Relaxed structures: Pnma Ni2Si(100) on Pnma YF3(101)

2 cells of Ni2Si(100) on 1 of YF3(101), with [001] along [010]; the film is strained by +4.2% and −2.3% in the plane and −0.8% along its normal. The learned potential PET-MAD placed the film on the substrate, for up to three pairs of terminations. DFT then relaxed up to 6 Å on each side of the interface, with the rest of the substrate held and the rest of the film rigid, and the same atoms of each slab alone.

The interface (72 F, 40 Ni, 20 Si and 24 Y atoms), relaxed in r2SCAN+rVV10:
156
Lattice="6.835 0 0 0 7.7075 0 0 0 48" pbc="T T F"
F 1.708 5.775 6.918
F 1.711 2.042 7.458
F 3.787 0.319 7.681
F 6.468 0.318 7.681
Y 1.709 4.046 8.255
Y 1.708 7.634 8.352
F 3.89 3.416 8.473
F 6.363 3.417 8.473
Y 5.126 1.412 9.027
F 0.333 5.754 9.035
F 3.086 5.755 9.035
Y 5.126 4.994 9.65
F 0.44 1.247 9.868
F 2.978 1.247 9.869
F 5.129 7.212 10.26
F 1.71 3.67 10.444
F 5.128 2.976 10.815
F 1.708 7.031 11.143
F 3.86 5.313 11.481
F 6.392 5.312 11.482
Y 1.708 1.484 11.742
F 3.862 0.91 12.291
F 6.391 0.91 12.291
Y 1.708 5.082 12.257
F 0.431 3.228 12.657
F 2.986 3.228 12.657
Y 5.126 6.762 12.728
Y 5.126 2.603 13.177
F 0.431 6.507 13.501
F 2.986 6.507 13.501
F 5.126 4.795 13.895
F 1.709 1.163 14.047
F 5.126 0.525 14.506
F 1.709 4.601 14.657
F 3.849 2.889 15.051
F 6.404 2.889 15.051
Y 1.709 6.794 15.375
Y 1.709 2.634 15.824
F 3.849 6.168 15.895
F 6.404 6.168 15.895
F 0.431 0.785 16.243
F 2.986 0.785 16.243
Y 5.126 4.319 16.315
Y 5.126 0.159 16.764
F 0.431 4.064 17.087
F 2.986 4.064 17.087
F 5.126 2.352 17.482
F 1.709 6.427 17.633
F 5.126 5.79 18.092
F 1.709 2.158 18.243
F 3.849 0.446 18.638
F 6.404 0.446 18.638
Y 1.709 4.35 18.962
Y 1.709 0.191 19.41
F 3.849 3.725 19.482
F 6.404 3.725 19.482
F 0.431 6.049 19.83
F 2.986 6.049 19.83
Y 5.126 1.875 19.901
Y 5.126 5.423 20.35
F 0.431 1.62 20.674
F 2.986 1.62 20.674
F 5.126 7.616 21.068
F 1.709 3.984 21.219
F 5.126 3.346 21.678
F 1.709 7.422 21.83
F 3.849 5.71 22.224
F 6.404 5.71 22.224
Y 1.709 1.907 22.548
Y 1.71 5.448 22.995
F 3.846 1.284 23.071
F 6.402 1.289 23.083
F 0.436 3.601 23.401
F 2.979 3.598 23.418
Y 5.127 7.142 23.491
Y 5.119 2.978 23.943
F 0.459 6.923 24.203
F 2.98 6.908 24.232
F 5.116 5.171 24.652
F 1.73 1.546 24.896
F 5.083 0.891 25.295
F 1.716 5.025 25.425
F 6.419 3.221 25.757
F 3.814 3.265 25.808
Y 1.699 7.261 26.072
F 6.452 6.619 26.547
F 3.74 6.573 26.636
Y 1.694 3.107 26.69
Y 5.143 4.676 27.046
F 0.466 1.171 27.202
F 2.958 1.181 27.264
Y 5.127 0.559 27.577
F 0.38 4.43 27.789
F 3.046 4.333 27.986
F 5.236 2.683 28.132
F 5.197 6.276 28.535
Ni 2.432 4.526 30.025
Ni 2.406 0.666 30.105
Ni 5.638 2.596 30.244
Ni 5.664 6.451 30.395
Si 0.031 0.686 30.853
Si 3.427 2.604 30.866
Si 3.407 6.449 30.9
Si 0.001 4.512 31.031
Ni 1.186 2.598 31.113
Ni 1.179 6.456 31.139
Ni 4.562 0.683 31.504
Ni 4.559 4.515 31.554
Ni 2.107 0.678 32.424
Ni 2.134 4.526 32.362
Ni 6.066 2.593 32.628
Ni 6.075 6.465 32.686
Ni 3.631 2.601 33.239
Ni 3.636 6.455 33.252
Si 1.367 2.603 33.504
Si 1.378 6.456 33.513
Si 4.848 0.678 33.756
Si 4.845 4.527 33.79
Ni 0.243 4.527 34.145
Ni 0.242 0.68 34.164
Ni 2.701 4.525 34.748
Ni 2.72 0.673 34.77
Ni 5.48 2.601 35.048
Ni 5.481 6.463 35.065
Ni 1.097 2.606 35.822
Ni 1.097 6.46 35.822
Si 3.36 2.598 35.962
Si 3.36 6.452 35.962
Si 6.777 0.671 36.375
Si 6.777 4.524 36.375
Ni 4.513 0.681 36.529
Ni 4.513 4.534 36.529
Ni 2.144 0.677 37.206
Ni 2.144 4.531 37.206
Ni 5.975 2.599 37.502
Ni 5.975 6.453 37.502
Si 1.353 2.601 38.329
Ni 3.626 2.6 38.29
Si 1.353 6.455 38.329
Ni 3.626 6.454 38.29
Ni 0.192 0.674 38.786
Ni 0.192 4.527 38.786
Si 4.748 0.673 38.86
Si 4.748 4.527 38.86
Ni 2.514 0.673 39.714
Ni 2.514 4.527 39.714
Ni 5.661 2.599 39.99
Ni 5.661 6.453 39.99
Ni 1.151 2.599 40.606
Ni 1.151 6.453 40.606
Si 3.429 2.601 40.733
Si 3.429 6.455 40.733
Si 6.828 0.672 41.052
Si 6.828 4.526 41.052
Ni 4.562 0.674 41.159
Ni 4.562 4.528 41.159

The slab of Pnma YF3(101) alone (72 F and 24 Y atoms), relaxed in r2SCAN+rVV10:
96
Lattice="6.835 0 0 0 7.7075 0 0 0 35.84" pbc="T T F"
F 1.708 5.775 6.969
F 1.711 2.042 7.51
F 3.787 0.319 7.733
F 6.468 0.318 7.732
Y 1.709 4.046 8.306
Y 1.708 7.634 8.403
F 3.89 3.416 8.524
F 6.363 3.417 8.524
Y 5.126 1.412 9.079
F 0.333 5.754 9.087
F 3.086 5.755 9.086
Y 5.126 4.994 9.702
F 0.44 1.247 9.919
F 2.978 1.247 9.921
F 5.129 7.212 10.311
F 1.71 3.67 10.496
F 5.128 2.976 10.866
F 1.708 7.031 11.194
F 3.86 5.313 11.532
F 6.392 5.312 11.534
Y 1.708 1.484 11.794
F 3.862 0.91 12.343
F 6.391 0.91 12.342
Y 1.708 5.082 12.309
F 0.431 3.228 12.708
F 2.986 3.228 12.708
Y 5.126 6.762 12.78
Y 5.126 2.603 13.229
F 0.431 6.507 13.552
F 2.986 6.507 13.552
F 5.126 4.795 13.947
F 1.709 1.163 14.098
F 5.126 0.525 14.557
F 1.709 4.601 14.708
F 3.849 2.889 15.103
F 6.404 2.889 15.103
Y 1.709 6.794 15.427
Y 1.709 2.634 15.875
F 3.849 6.168 15.947
F 6.404 6.168 15.947
F 0.431 0.785 16.295
F 2.986 0.785 16.295
Y 5.126 4.319 16.366
Y 5.126 0.159 16.815
F 0.431 4.064 17.139
F 2.986 4.064 17.139
F 5.126 2.352 17.533
F 1.709 6.427 17.684
F 5.126 5.79 18.143
F 1.709 2.158 18.295
F 3.849 0.446 18.689
F 6.404 0.446 18.689
Y 1.709 4.35 19.013
Y 1.709 0.191 19.462
F 3.849 3.725 19.533
F 6.404 3.725 19.533
F 0.431 6.049 19.881
F 2.986 6.049 19.881
Y 5.126 1.875 19.952
Y 5.126 5.423 20.401
F 0.431 1.62 20.725
F 2.986 1.62 20.725
F 5.126 7.616 21.119
F 1.709 3.984 21.271
F 5.126 3.346 21.73
F 1.709 7.422 21.881
F 3.849 5.71 22.276
F 6.404 5.71 22.276
Y 1.709 1.907 22.599
Y 1.709 5.445 23.047
F 3.846 1.304 23.15
F 6.407 1.304 23.15
F 0.445 3.607 23.481
F 2.973 3.607 23.48
Y 5.126 7.141 23.516
Y 5.126 3.033 24.03
F 0.444 6.904 24.288
F 2.974 6.905 24.287
F 5.127 5.195 24.638
F 1.709 1.537 24.957
F 5.126 0.82 25.342
F 1.708 5.004 25.514
F 3.855 3.257 25.897
F 6.397 3.258 25.896
Y 1.709 7.227 26.113
Y 1.708 3.098 26.745
F 3.741 6.464 26.732
F 6.511 6.464 26.732
F 0.469 1.1 27.289
F 2.948 1.1 27.289
Y 5.126 4.579 27.405
Y 5.126 0.455 27.523
F 0.361 4.192 28.078
F 3.056 4.193 28.078
F 5.125 2.472 28.278
F 5.125 6.419 28.825

The strained slab of Pnma Ni2Si(100) alone (40 Ni and 20 Si atoms), relaxed in r2SCAN+rVV10:
60
Lattice="6.835 0 0 0 7.7075 0 0 0 25.6" pbc="T T F"
Ni 2.382 0.675 7.224
Ni 2.382 4.529 7.224
Ni 5.707 2.602 7.48
Ni 5.707 6.456 7.48
Si 3.477 2.602 7.868
Si 3.477 6.456 7.867
Si 0.054 0.675 8.035
Si 0.054 4.529 8.034
Ni 1.239 2.602 8.307
Ni 1.239 6.456 8.307
Ni 4.584 0.675 8.605
Ni 4.584 4.529 8.605
Ni 2.134 0.675 9.542
Ni 2.134 4.528 9.542
Ni 6.143 2.599 9.846
Ni 6.143 6.454 9.846
Ni 3.676 2.601 10.267
Ni 3.676 6.454 10.267
Si 1.439 2.601 10.682
Si 1.439 6.455 10.682
Si 4.885 0.674 10.855
Si 4.885 4.528 10.855
Ni 0.272 0.675 11.314
Ni 0.272 4.529 11.314
Ni 2.765 0.669 11.886
Ni 2.765 4.523 11.886
Ni 5.458 2.604 12.202
Ni 5.458 6.458 12.202
Ni 1.095 2.603 12.968
Ni 1.095 6.457 12.968
Si 3.358 2.595 13.107
Si 3.358 6.449 13.107
Si 6.775 0.668 13.52
Si 6.775 4.522 13.52
Ni 4.511 0.678 13.674
Ni 4.511 4.532 13.674
Ni 2.142 0.675 14.352
Ni 2.142 4.529 14.352
Ni 5.973 2.596 14.647
Ni 5.973 6.45 14.647
Ni 3.624 2.598 15.435
Ni 3.624 6.452 15.435
Si 1.351 2.599 15.474
Si 1.351 6.452 15.474
Ni 0.19 0.671 15.931
Ni 0.19 4.525 15.931
Si 4.746 0.67 16.005
Si 4.746 4.524 16.005
Ni 2.512 0.671 16.859
Ni 2.512 4.525 16.859
Ni 5.659 2.597 17.135
Ni 5.659 6.451 17.135
Ni 1.149 2.597 17.752
Ni 1.149 6.45 17.752
Si 3.427 2.599 17.879
Si 3.427 6.452 17.879
Si 6.826 0.67 18.197
Si 6.826 4.524 18.197
Ni 4.56 0.672 18.304
Ni 4.56 4.525 18.304

The interface (72 F, 40 Ni, 20 Si and 24 Y atoms), relaxed in r2SCAN+rVV10:
156
Lattice="6.835 0 0 0 7.7075 0 0 0 48" pbc="T T F"
F 1.708 5.775 6.563
F 1.711 2.042 7.103
F 3.787 0.319 7.326
F 6.468 0.318 7.326
Y 1.709 4.046 7.9
Y 1.708 7.634 7.997
F 3.89 3.416 8.118
F 6.363 3.417 8.118
Y 5.126 1.412 8.672
F 0.333 5.754 8.681
F 3.086 5.755 8.68
Y 5.126 4.994 9.295
F 0.44 1.247 9.513
F 2.978 1.247 9.514
F 5.129 7.212 9.905
F 1.71 3.67 10.089
F 5.128 2.976 10.46
F 1.708 7.031 10.788
F 3.86 5.313 11.126
F 6.392 5.312 11.127
Y 1.708 1.484 11.387
F 3.862 0.91 11.936
F 6.391 0.91 11.936
Y 1.708 5.082 11.902
F 0.431 3.228 12.302
F 2.986 3.228 12.302
Y 5.126 6.762 12.373
Y 5.126 2.603 12.822
F 0.431 6.507 13.146
F 2.986 6.507 13.146
F 5.126 4.795 13.54
F 1.709 1.163 13.692
F 5.126 0.525 14.151
F 1.709 4.601 14.302
F 3.849 2.889 14.697
F 6.404 2.889 14.697
Y 1.709 6.794 15.02
Y 1.709 2.634 15.469
F 3.849 6.168 15.54
F 6.404 6.168 15.54
F 0.431 0.785 15.888
F 2.986 0.785 15.888
Y 5.126 4.319 15.96
Y 5.126 0.159 16.409
F 0.431 4.064 16.732
F 2.986 4.064 16.732
F 5.126 2.352 17.127
F 1.709 6.427 17.278
F 5.126 5.79 17.737
F 1.709 2.158 17.888
F 3.849 0.446 18.283
F 6.404 0.446 18.283
Y 1.709 4.35 18.607
Y 1.709 0.191 19.055
F 3.849 3.725 19.127
F 6.404 3.725 19.127
Y 5.126 1.875 19.546
F 0.431 6.049 19.475
F 2.986 6.049 19.475
Y 5.126 5.423 19.995
F 0.431 1.62 20.319
F 2.986 1.62 20.319
F 5.126 7.616 20.713
F 1.709 3.984 20.864
F 5.126 3.346 21.324
F 1.709 7.422 21.475
F 3.849 5.71 21.869
F 6.404 5.71 21.869
Y 1.709 1.907 22.193
Y 1.707 5.447 22.643
F 3.85 1.291 22.724
F 6.406 1.287 22.725
F 0.438 3.602 23.055
F 2.979 3.603 23.057
Y 5.123 7.139 23.129
Y 5.126 2.989 23.59
F 0.438 6.91 23.875
F 2.963 6.92 23.855
F 5.127 5.176 24.302
F 1.717 1.544 24.544
F 5.128 0.866 24.936
F 1.708 5.027 25.075
F 3.844 3.209 25.437
F 6.406 3.213 25.432
Y 1.711 7.269 25.711
F 3.766 6.583 26.228
Y 1.706 3.125 26.349
F 6.491 6.584 26.286
Y 5.118 4.651 26.739
F 0.467 1.175 26.876
F 2.961 1.162 26.91
Y 5.136 0.555 27.174
F 0.335 4.333 27.52
F 3.076 4.317 27.537
F 5.139 2.637 27.878
F 5.039 6.32 28.219
Ni 5.272 2.573 29.973
Ni 5.27 6.425 30.116
Si 6.478 0.661 30.71
Ni 0.877 2.572 30.748
Si 3.126 2.585 30.756
Si 6.487 4.491 30.805
Ni 0.858 6.435 30.766
Si 3.095 6.421 30.813
Ni 4.263 0.658 31.346
Ni 4.275 4.493 31.386
Ni 1.88 0.651 31.915
Ni 1.885 4.503 31.906
Ni 5.797 2.556 32.31
Ni 5.799 6.452 32.369
Ni 3.402 2.577 33.038
Si 1.134 2.574 33.111
Si 1.142 6.433 33.116
Ni 3.41 6.431 33.069
Si 4.628 0.654 33.561
Si 4.62 4.499 33.59
Ni 0.026 4.5 33.743
Ni 0.033 0.652 33.765
Ni 2.445 0.656 34.395
Ni 2.432 4.5 34.393
Ni 5.327 2.574 34.743
Ni 5.328 6.429 34.761
Ni 0.902 2.572 35.469
Ni 0.902 6.426 35.469
Si 3.165 2.58 35.608
Si 3.165 6.434 35.608
Si 6.582 0.654 36.021
Si 6.582 4.508 36.021
Ni 4.319 0.646 36.158
Ni 4.319 4.5 36.158
Ni 1.946 0.651 36.822
Ni 1.946 4.504 36.822
Ni 5.804 2.58 37.177
Ni 5.804 6.434 37.177
Si 1.181 2.581 37.939
Ni 3.439 2.586 37.899
Si 1.181 6.435 37.939
Ni 3.439 6.44 37.899
Ni 0.01 0.654 38.506
Si 4.587 0.66 38.476
Ni 0.01 4.508 38.506
Si 4.587 4.513 38.476
Ni 2.384 0.661 39.201
Ni 2.384 4.514 39.201
Ni 5.332 2.587 39.676
Ni 5.332 6.441 39.676
Ni 0.876 2.587 40.189
Ni 0.876 6.44 40.189
Ni 4.277 0.659 40.815
Si 6.521 0.66 40.788
Si 3.078 2.586 40.779
Ni 4.277 4.513 40.815
Si 6.521 4.514 40.788
Si 3.078 6.44 40.779
Ni 1.857 0.659 41.472
Ni 1.857 4.513 41.472

The strained slab of Pnma Ni2Si(100) alone (40 Ni and 20 Si atoms), relaxed in r2SCAN+rVV10:
60
Lattice="6.835 0 0 0 7.7075 0 0 0 25.6" pbc="T T F"
Ni 5.263 2.57 7.08
Ni 5.263 6.424 7.08
Si 6.468 0.643 7.716
Si 3.106 2.57 7.732
Si 6.468 4.497 7.716
Si 3.106 6.424 7.732
Ni 0.855 2.57 7.767
Ni 0.855 6.424 7.767
Ni 4.262 0.643 8.334
Ni 4.262 4.497 8.334
Ni 1.876 0.643 8.885
Ni 1.876 4.497 8.885
Ni 5.822 2.57 9.369
Ni 5.822 6.424 9.369
Ni 3.406 2.571 10.014
Ni 3.406 6.424 10.014
Si 1.148 2.57 10.119
Si 1.148 6.423 10.119
Si 4.628 0.643 10.544
Si 4.628 4.497 10.544
Ni 0.03 0.642 10.758
Ni 0.03 4.496 10.758
Ni 2.443 0.644 11.375
Ni 2.443 4.498 11.375
Ni 5.299 2.568 11.757
Ni 5.299 6.421 11.757
Ni 0.885 2.565 12.461
Ni 0.885 6.419 12.461
Si 3.147 2.573 12.6
Si 3.147 6.427 12.6
Si 6.565 0.647 13.013
Si 6.565 4.5 13.013
Ni 4.302 0.639 13.15
Ni 4.302 4.493 13.15
Ni 1.929 0.643 13.814
Ni 1.929 4.497 13.814
Ni 5.787 2.573 14.169
Ni 5.787 6.427 14.169
Si 1.164 2.574 14.931
Ni 3.422 2.579 14.891
Si 1.164 6.427 14.931
Ni 3.422 6.433 14.891
Ni 6.828 0.647 15.498
Si 4.569 0.652 15.468
Si 4.569 4.506 15.468
Ni 6.828 4.5 15.498
Ni 2.367 0.653 16.192
Ni 2.367 4.507 16.192
Ni 5.315 2.58 16.668
Ni 5.315 6.433 16.668
Ni 0.859 2.579 17.181
Ni 0.859 6.433 17.181
Ni 4.26 0.651 17.807
Si 6.504 0.653 17.779
Si 3.061 2.579 17.771
Ni 4.26 4.505 17.807
Si 6.504 4.507 17.779
Si 3.061 6.433 17.771
Ni 1.84 0.652 18.464
Ni 1.84 4.506 18.464

The interface (72 F, 40 Ni, 20 Si and 24 Y atoms), relaxed in r2SCAN+rVV10:
156
Lattice="6.835 0 0 0 7.7075 0 0 0 48" pbc="T T F"
F 1.708 5.775 6.698
F 1.711 2.042 7.238
F 3.787 0.319 7.461
F 6.468 0.318 7.461
Y 1.709 4.046 8.035
Y 1.708 7.634 8.132
F 3.89 3.416 8.253
F 6.363 3.417 8.253
Y 5.126 1.412 8.807
F 0.333 5.754 8.816
F 3.086 5.755 8.815
Y 5.126 4.994 9.43
F 0.44 1.247 9.648
F 2.978 1.247 9.649
F 5.129 7.212 10.04
F 1.71 3.67 10.224
F 5.128 2.976 10.595
F 1.708 7.031 10.923
F 3.86 5.313 11.261
F 6.392 5.312 11.262
Y 1.708 1.484 11.523
Y 1.708 5.082 12.037
F 3.862 0.91 12.071
F 6.391 0.91 12.071
F 0.431 3.228 12.437
F 2.986 3.228 12.437
Y 5.126 6.762 12.508
Y 5.126 2.603 12.957
F 0.431 6.507 13.281
F 2.986 6.507 13.281
F 5.126 4.795 13.675
F 1.709 1.163 13.827
F 5.126 0.525 14.286
F 1.709 4.601 14.437
F 3.849 2.889 14.831
F 6.404 2.889 14.831
Y 1.709 6.794 15.155
Y 1.709 2.634 15.604
F 3.849 6.168 15.675
F 6.404 6.168 15.675
F 0.431 0.785 16.023
F 2.986 0.785 16.023
Y 5.126 4.319 16.095
Y 5.126 0.159 16.544
F 0.431 4.064 16.867
F 2.986 4.064 16.867
F 5.126 2.352 17.262
F 1.709 6.427 17.413
F 5.126 5.79 17.872
F 1.709 2.158 18.023
F 3.849 0.446 18.418
F 6.404 0.446 18.418
Y 1.709 4.35 18.742
Y 1.709 0.191 19.191
F 3.849 3.725 19.262
F 6.404 3.725 19.262
F 0.431 6.049 19.61
F 2.986 6.049 19.61
Y 5.126 1.875 19.681
Y 5.126 5.423 20.13
F 0.431 1.62 20.454
F 2.986 1.62 20.454
F 5.126 7.616 20.848
F 1.709 3.984 20.999
F 5.126 3.346 21.459
F 1.709 7.422 21.61
F 3.849 5.71 22.004
F 6.404 5.71 22.004
Y 1.709 1.907 22.328
Y 1.71 5.449 22.779
F 3.851 1.295 22.858
F 6.404 1.294 22.857
F 0.44 3.606 23.189
F 2.979 3.605 23.192
Y 5.128 7.143 23.257
Y 5.129 3 23.725
F 0.447 6.917 24.004
F 2.976 6.92 24.002
F 5.131 5.188 24.438
F 1.715 1.547 24.669
F 5.126 0.87 25.062
F 1.716 5.032 25.203
F 3.853 3.23 25.57
F 6.413 3.226 25.565
Y 1.714 7.269 25.848
F 3.768 6.575 26.403
F 6.484 6.589 26.398
Y 1.717 3.128 26.467
Y 5.134 4.666 26.895
F 0.473 1.169 27.004
F 2.969 1.178 26.995
Y 5.131 0.562 27.282
F 0.361 4.362 27.642
F 3.092 4.305 27.68
F 5.181 2.629 27.991
F 5.115 6.363 28.413
Ni 5.618 2.599 30.24
Si 1.074 2.6 30.418
Si 1.157 6.453 30.387
Ni 5.683 6.46 30.366
Ni 2.242 0.686 30.751
Si 4.504 0.682 30.828
Ni 2.239 4.513 30.81
Si 4.51 4.52 30.872
Ni 6.749 0.698 31.466
Ni 6.749 4.507 31.472
Ni 3.578 2.594 31.77
Ni 3.572 6.458 31.764
Si 5.801 2.603 32.614
Ni 1.233 2.604 32.684
Ni 1.232 6.459 32.664
Si 5.805 6.458 32.655
Si 2.43 0.674 33.061
Si 2.434 4.535 33.089
Ni 4.701 0.68 33.252
Ni 4.708 4.526 33.269
Ni 0.257 0.672 33.981
Ni 0.26 4.537 33.982
Ni 3.161 2.6 34.277
Ni 3.164 6.464 34.277
Ni 5.58 2.607 34.943
Ni 5.58 6.464 34.96
Si 0.994 2.607 35.174
Si 0.999 6.464 35.171
Si 4.437 0.673 35.572
Si 4.437 4.526 35.572
Ni 2.175 0.68 35.709
Ni 2.175 4.534 35.709
Ni 6.627 0.717 36.423
Ni 6.627 4.571 36.423
Ni 3.717 2.603 36.711
Ni 3.717 6.457 36.711
Ni 1.305 2.622 37.408
Ni 1.305 6.476 37.408
Si 5.88 2.626 37.628
Si 5.88 6.48 37.628
Si 2.473 0.693 37.974
Si 2.473 4.547 37.974
Ni 4.739 0.694 38.234
Ni 4.739 4.548 38.234
Ni 0.315 0.694 38.816
Ni 0.315 4.547 38.816
Ni 3.262 2.621 39.067
Ni 3.262 6.474 39.067
Ni 5.677 2.623 39.925
Ni 5.677 6.476 39.925
Ni 2.295 0.695 40.327
Ni 2.295 4.548 40.327
Si 1.116 2.621 40.499
Si 1.116 6.475 40.499
Si 4.551 0.694 40.613
Si 4.551 4.548 40.613
Ni 6.764 0.697 41.148
Ni 6.764 4.55 41.148
Ni 3.511 2.621 41.366
Ni 3.511 6.474 41.366

The strained slab of Pnma Ni2Si(100) alone (40 Ni and 20 Si atoms), relaxed in r2SCAN+rVV10:
60
Lattice="6.835 0 0 0 7.7075 0 0 0 24" pbc="T T F"
Ni 5.708 2.627 6.518
Ni 5.708 6.481 6.519
Si 1.159 2.626 6.555
Si 1.159 6.48 6.555
Si 4.53 0.7 6.886
Si 4.53 4.554 6.886
Ni 2.266 0.7 6.973
Ni 2.266 4.553 6.974
Ni 6.775 0.7 7.596
Ni 6.775 4.554 7.596
Ni 3.625 2.626 7.875
Ni 3.625 6.48 7.875
Ni 1.278 2.628 8.813
Si 5.843 2.627 8.817
Ni 1.278 6.482 8.813
Si 5.843 6.481 8.817
Si 2.468 0.701 9.251
Si 2.468 4.555 9.251
Ni 4.731 0.699 9.373
Ni 4.731 4.553 9.373
Ni 0.282 0.701 10.11
Ni 0.282 4.554 10.11
Ni 3.209 2.628 10.408
Ni 3.209 6.482 10.408
Ni 5.618 2.632 11.105
Ni 5.618 6.486 11.105
Si 1.036 2.631 11.308
Si 1.036 6.485 11.308
Si 4.474 0.695 11.706
Si 4.474 4.549 11.706
Ni 2.211 0.703 11.842
Ni 2.211 4.557 11.842
Ni 6.663 0.74 12.556
Ni 6.663 4.594 12.556
Ni 3.753 2.626 12.844
Ni 3.753 6.48 12.844
Ni 1.342 2.645 13.541
Ni 1.342 6.499 13.541
Si 5.917 2.649 13.761
Si 5.917 6.503 13.761
Si 2.509 0.716 14.107
Si 2.509 4.57 14.107
Ni 4.775 0.717 14.368
Ni 4.775 4.571 14.368
Ni 0.351 0.716 14.949
Ni 0.351 4.57 14.949
Ni 3.299 2.643 15.2
Ni 3.299 6.497 15.2
Ni 5.713 2.645 16.058
Ni 5.713 6.499 16.058
Ni 2.331 0.718 16.46
Ni 2.331 4.571 16.46
Si 1.153 2.644 16.632
Si 1.153 6.498 16.632
Si 4.588 0.717 16.746
Si 4.588 4.571 16.746
Ni 6.801 0.719 17.281
Ni 6.801 4.573 17.281
Ni 3.547 2.643 17.499
Ni 3.547 6.497 17.499
